Relaxed structures from a DFT study of Br on O's site in SiO2 (P3221)

They can include metastable forms and reference structures, such as a clean host or a free molecule. Learned potentials proposed many of the starting structures, and made any amorphous part.

A periodic cell (BrO95Si48, charge +1), relaxed in HSE06:
144
Lattice="-12.4556 4.3147 0 -2.4911 -12.9442 0 7.4733 4.3147 10.9336" pbc="T T T"
Si -6.149 -10.683 0.03
Si -13.643 -6.393 0.007
Si -8.647 -6.375 0.006
Si -3.705 -6.388 0.041
Si -6.107 -2.038 0.025
O -7.226 2.371 0.489
O -4.725 -10.427 0.74
O -2.269 -6.153 0.73
O -12.208 -6.107 0.683
O -7.229 -6.087 0.71
O -9.703 -1.806 0.669
O -4.673 -1.848 0.712
O -12.191 2.48 0.675
O -2.23 -11.174 1.147
O -9.713 -6.812 1.127
O -2.199 -2.625 1.099
O -12.21 -2.493 1.066
O -7.21 -2.512 1.101
O -9.708 1.762 1.111
O -4.759 -6.834 1.177
O -4.736 1.836 1.159
Si -6.23 2.076 1.713
Si -3.646 -10.873 1.847
Si -11.146 -6.554 1.812
Si -1.158 -6.57 1.821
Si -8.641 -2.252 1.8
Si -3.613 -2.349 1.81
Si -11.135 2.038 1.81
Si -6.191 -6.556 1.852
O -11.612 -7.933 2.499
O -4.151 -3.686 2.516
O -9.134 -3.605 2.522
O 0.843 -3.622 2.549
O -6.713 -7.915 2.555
O -1.569 -7.941 2.572
O -1.652 0.727 2.586
O -6.663 0.778 2.559
O -6.291 3.384 2.66
O -3.493 -9.694 2.941
O -11.026 -5.394 2.926
O -1.035 -5.403 2.926
O -3.448 -1.195 2.922
O -8.513 -1.076 2.894
O 1.449 -1.095 2.899
O -6.064 -5.417 2.983
Si -7.838 -8.575 3.493
Si -10.096 -4.28 3.629
Si -2.575 -0.062 3.63
Si -7.605 0.025 3.632
Si -10.058 4.31 3.602
Si -2.542 -8.611 3.663
Si -5.104 -4.313 3.655
Si -0.112 -4.303 3.654
O -8.693 -7.463 4.265
O -11.045 -3.169 4.305
O -6.031 -3.188 4.338
O -1.057 -3.188 4.339
O -3.634 0.976 4.299
O 1.47 1.12 4.295
O -3.471 -7.487 4.358
O -8.57 1.09 4.358
O -4.608 3.444 4.609
O -6.662 -0.672 4.744
O -9.153 3.62 4.743
O -1.687 -9.348 4.832
O -9.191 -4.954 4.786
O -4.152 -4.975 4.776
O 0.786 -4.99 4.804
O -1.671 -0.673 4.808
Si -4.071 2.122 5.28
Si -8.697 -6.34 5.431
Si 1.396 2.231 5.446
Si 1.282 -6.372 5.467
Si -3.65 -6.329 5.475
Si -1.202 -2.065 5.486
Si -6.192 -2.039 5.459
Si -8.702 2.254 5.462
O -7.217 -6.157 6.038
Br -2.179 3.124 6.071
O -2.25 -6.079 6.221
O -9.753 -1.817 6.181
O -4.77 -1.77 6.17
O 0.204 -1.792 6.214
O -7.278 2.512 6.178
O 2.807 2.505 6.151
O 0.221 -6.878 6.576
O -4.743 -6.802 6.568
O -7.259 -2.499 6.577
O -2.288 -2.537 6.578
O 2.698 -2.502 6.592
O -4.858 1.643 6.564
O 0.402 1.64 6.609
O -7.181 6.127 6.624
Si -6.198 -6.554 7.222
Si -1.177 -6.583 7.313
Si -8.685 -2.275 7.297
Si -3.715 -2.277 7.276
Si 1.288 -2.244 7.318
Si -6.259 2.019 7.319
Si 3.839 2.051 7.313
Si -0.879 1.868 7.502
O -1.677 0.577 7.931
O -4.173 5.012 7.921
O -1.69 -7.955 8.006
O 3.311 -7.962 8.007
O -4.211 -3.642 7.963
O 0.826 -3.608 8.03
O -6.747 0.68 8.037
O 3.351 0.682 8.009
O -6.137 -5.385 8.326
O -1.01 -5.448 8.441
O 3.873 -5.449 8.435
O -3.578 -1.137 8.416
O 1.428 -1.066 8.415
O -6.005 3.188 8.383
O 3.918 3.21 8.429
O -0.772 2.964 8.634
Si 2.379 -8.64 9.137
Si -5.155 -4.341 9.067
Si -0.093 -4.325 9.142
Si -2.631 -0.053 9.113
Si 2.394 0.012 9.126
Si -5.074 4.314 9.064
Si -7.661 -0.034 9.158
Si -0.012 4.288 9.203
O -6.045 -3.24 9.83
O -1.047 -3.233 9.844
O -3.514 1.116 9.765
O 1.464 1.161 9.786
O -1.147 5.27 9.773
O -6.016 5.407 9.766
O 1.453 -7.534 9.856
O 3.865 -3.245 9.87
O -4.224 -5.12 10.128
O -6.694 -0.723 10.247
O -1.664 -0.704 10.214
O -4.112 3.63 10.164
O 0.853 -5.002 10.256
O 3.29 -0.706 10.26
O 5.793 3.592 10.254
O 0.966 3.723 10.347
Si -1.239 6.478 10.847
Si 6.31 2.218 10.913
Si -3.654 2.27 10.895

A periodic cell (BrO95Si48, charge +1), relaxed in DD-r2SCAN (41.7% exact exchange):
144
Lattice="-12.2604 4.2471 0 -2.4521 -12.7414 0 7.3562 4.2471 10.7833" pbc="T T T"
Si -6.041 -10.483 0.029
Si -13.416 -6.264 0.008
Si -8.505 -6.254 0.016
Si -3.638 -6.261 0.046
Si -5.994 -1.977 0.022
O -7.068 2.366 0.456
O -11.969 -6.008 0.639
O -9.499 -1.765 0.624
O -11.948 2.454 0.63
O -4.606 -10.252 0.692
O -7.072 -5.992 0.666
O -2.19 -6.047 0.682
O -4.547 -1.811 0.657
O -2.112 -2.571 1.127
O -7.046 -2.463 1.126
O -11.968 -2.438 1.088
O -9.503 1.751 1.14
O -2.149 -11.005 1.164
O -9.515 -6.712 1.164
O -4.641 -6.726 1.203
O -4.622 1.818 1.176
Si -6.121 2.024 1.691
Si -3.575 -10.721 1.819
Si -10.962 -6.47 1.796
Si -6.084 -6.473 1.83
Si -1.124 -6.477 1.795
Si -3.543 -2.326 1.785
Si -8.491 -2.236 1.777
Si -10.945 1.993 1.789
O -11.462 -7.842 2.439
O -4.113 -3.662 2.437
O -9.013 -3.591 2.444
O -6.636 -7.827 2.488
O -1.556 -7.85 2.498
O -11.448 0.643 2.472
O -6.586 0.709 2.467
O -1.655 0.679 2.508
O -6.217 3.274 2.691
O -3.451 -9.576 2.933
O -10.885 -5.339 2.926
O -1.047 -5.347 2.925
O -3.431 -1.209 2.924
O -8.41 -1.105 2.905
O 1.395 -1.114 2.909
O -5.999 -5.362 2.976
Si -7.743 -8.436 3.461
Si -2.515 -8.471 3.611
Si -9.964 -4.205 3.579
Si -5.051 -4.238 3.6
Si -0.135 -4.225 3.603
Si -2.573 -0.052 3.581
Si -7.513 0.026 3.581
Si -9.933 4.247 3.565
O -8.585 -7.295 4.176
O -10.892 -3.068 4.209
O -5.96 -3.093 4.242
O -1.059 -3.083 4.238
O -3.615 1.016 4.197
O 1.414 1.141 4.218
O -3.433 -7.332 4.263
O -8.457 1.122 4.256
O -4.551 3.454 4.615
O -4.104 -4.851 4.735
O -6.577 -0.61 4.716
O -9.033 3.611 4.724
O -1.66 -9.155 4.796
O 0.752 -4.861 4.775
O -9.07 -4.826 4.756
O -1.681 -0.61 4.779
Si -4.002 2.122 5.226
Si -8.549 -6.208 5.358
Si -3.579 -6.2 5.395
Si 1.277 -6.239 5.392
Si -6.079 -1.976 5.384
Si -1.17 -1.996 5.406
Si -8.553 2.243 5.391
Si 1.392 2.228 5.379
O -7.063 -6.041 5.92
O -4.644 -1.731 6.045
O 2.818 2.473 6.033
Br -2.09 3.071 5.97
O -2.166 -5.974 6.096
O -9.552 -1.773 6.061
O 0.251 -1.742 6.083
O -7.118 2.471 6.063
O 0.267 -6.765 6.521
O -4.628 -6.682 6.508
O -7.097 -2.452 6.525
O -2.201 -2.492 6.524
O 2.701 -2.467 6.539
O -4.736 1.62 6.517
O 0.453 1.637 6.57
O -7.018 6.037 6.57
Si -6.091 -6.462 7.119
Si -1.146 -6.498 7.21
Si -8.534 -2.254 7.199
Si -3.639 -2.253 7.173
Si 1.276 -2.222 7.213
Si -6.151 1.968 7.227
Si 3.798 2.003 7.216
Si -0.844 1.82 7.428
O -4.165 -3.614 7.813
O -1.642 0.533 7.819
O -4.135 4.903 7.769
O -1.688 -7.868 7.856
O 3.238 -7.872 7.86
O 0.775 -3.581 7.877
O -6.666 0.63 7.897
O 3.283 0.637 7.869
O -6.064 -5.333 8.248
O -3.541 -1.144 8.331
O 1.381 -1.079 8.334
O -5.94 3.108 8.315
O -1.023 -5.4 8.364
O 3.787 -5.401 8.363
O 3.837 3.126 8.353
O -0.792 2.899 8.564
Si -5.1 -4.261 8.94
Si -5.02 4.258 8.939
Si 2.319 -8.496 9.014
Si -0.126 -4.251 9.015
Si -7.571 -0.029 9.041
Si -2.612 -0.044 8.997
Si 2.333 0.018 9.003
Si -0.037 4.23 9.078
O -5.977 -3.133 9.648
O -3.48 1.148 9.595
O 1.416 1.184 9.619
O -1.144 5.24 9.617
O -5.946 5.373 9.6
O 1.406 -7.369 9.684
O -1.067 -3.14 9.676
O 3.773 -3.149 9.701
O -4.178 -4.981 10.031
O 0.817 -4.872 10.148
O -1.674 -0.651 10.13
O -4.062 3.629 10.056
O -6.614 -0.66 10.157
O 3.214 -0.648 10.161
O 5.687 3.588 10.153
O 0.937 3.709 10.229
Si -3.578 2.27 10.743
Si -1.202 6.419 10.706
Si 6.229 2.217 10.767

A periodic cell (BrO95Si48, charge +1), relaxed in r2SCAN:
144
Lattice="-12.2978 4.2601 0 -2.4596 -12.7802 0 7.3787 4.2601 10.8319" pbc="T T T"
Si -6.057 -10.504 0.024
Si -13.452 -6.272 0.006
Si -8.529 -6.269 0.019
Si -3.643 -6.272 0.044
Si -6.005 -1.972 0.02
O -7.063 2.397 0.447
O -11.98 -6.019 0.62
O -7.067 -6.011 0.645
O -9.5 -1.756 0.609
O -4.531 -1.803 0.632
O -11.956 2.473 0.608
O -4.596 -10.271 0.667
O -2.168 -6.055 0.656
O -11.975 -2.458 1.116
O -2.132 -11.055 1.184
O -9.521 -6.753 1.195
O -4.626 -6.759 1.231
O -2.091 -2.581 1.159
O -7.039 -2.476 1.154
O -9.504 1.754 1.171
O -4.613 1.815 1.201
Si -6.132 2.017 1.705
Si -3.583 -10.767 1.821
Si -10.992 -6.502 1.806
Si -6.096 -6.507 1.838
Si -1.121 -6.506 1.8
Si -8.51 -2.253 1.787
Si -3.551 -2.341 1.791
Si -10.973 1.99 1.797
O -11.508 -7.894 2.432
O -4.133 -3.701 2.42
O -9.042 -3.634 2.432
O -6.611 0.671 2.448
O -6.654 -7.882 2.482
O -1.565 -7.902 2.483
O -11.486 0.614 2.458
O -1.671 0.648 2.487
O -6.251 3.253 2.745
O -8.46 -1.132 2.948
O 1.371 -1.137 2.949
O -3.481 -9.627 2.964
O -10.94 -5.372 2.961
O -6.041 -5.394 3.006
O -1.074 -5.38 2.958
O -3.476 -1.231 2.962
Si -7.772 -8.461 3.485
Si -2.532 -8.499 3.622
Si -10.004 -4.218 3.594
Si -5.079 -4.25 3.611
Si -0.146 -4.238 3.617
Si -2.601 -0.051 3.593
Si -7.546 0.023 3.597
Si -9.982 4.259 3.586
O -8.63 -7.295 4.173
O -10.943 -3.058 4.205
O -6 -3.084 4.237
O -1.082 -3.072 4.231
O -3.655 1.044 4.183
O -8.503 1.145 4.249
O 1.388 1.159 4.222
O -3.468 -7.342 4.258
O -4.565 3.506 4.683
O -1.662 -9.154 4.833
O -9.1 -4.812 4.8
O -4.119 -4.839 4.771
O 0.75 -4.848 4.817
O -6.6 -0.583 4.762
O -1.699 -0.581 4.818
O -9.069 3.65 4.772
Si -4.011 2.141 5.258
Si -8.568 -6.215 5.383
Si -3.584 -6.21 5.414
Si 1.289 -6.246 5.415
Si -6.09 -1.973 5.408
Si -1.167 -1.988 5.425
Si 1.404 2.246 5.403
Si -8.575 2.258 5.415
O -7.059 -6.048 5.927
O -4.63 -1.726 6.05
O 2.857 2.489 6.034
Br -2.072 3.077 5.99
O -2.144 -5.983 6.092
O -9.552 -1.763 6.066
O 0.28 -1.729 6.081
O -7.116 2.488 6.072
O 0.297 -6.796 6.572
O -4.616 -6.707 6.559
O -7.091 -2.472 6.577
O -2.177 -2.509 6.573
O 2.733 -2.492 6.589
O -4.726 1.609 6.567
O 0.487 1.64 6.627
O -7.012 6.043 6.619
Si -6.103 -6.491 7.153
Si -1.145 -6.529 7.237
Si -8.554 -2.271 7.23
Si -3.64 -2.268 7.204
Si 1.283 -2.239 7.241
Si 3.817 1.996 7.246
Si -6.166 1.961 7.261
Si -0.837 1.817 7.476
O -4.176 -3.651 7.826
O -1.633 0.504 7.848
O -4.153 4.892 7.786
O -1.703 -7.921 7.862
O -9.056 -3.665 7.869
O 0.762 -3.621 7.881
O -6.691 0.599 7.91
O 3.29 0.609 7.881
O -6.1 -5.366 8.309
O -1.055 -5.437 8.42
O 3.777 -5.44 8.426
O -3.569 -1.16 8.387
O 1.363 -1.103 8.392
O -5.979 3.098 8.38
O 3.826 3.116 8.409
O -0.826 2.898 8.634
Si -5.124 -4.269 8.98
Si -2.627 -0.043 9.044
Si 2.33 0.015 9.041
Si -5.048 4.272 8.982
Si 2.314 -8.523 9.052
Si -0.145 -4.264 9.051
Si -7.607 -0.031 9.083
Si -0.049 4.248 9.119
O -3.508 1.173 9.614
O 1.4 1.2 9.643
O -1.161 5.282 9.645
O -5.991 5.405 9.625
O 1.385 -7.375 9.702
O -6.018 -3.117 9.661
O -1.101 -3.132 9.693
O 3.759 -3.142 9.72
O -4.193 -4.957 10.106
O -4.078 3.671 10.127
O 0.81 -4.858 10.209
O -6.639 -0.63 10.229
O -1.689 -0.627 10.211
O 3.222 -0.623 10.227
O 5.701 3.628 10.219
O 0.94 3.745 10.286
Si 6.253 2.236 10.816
Si -3.58 2.289 10.793
Si -1.196 6.459 10.761
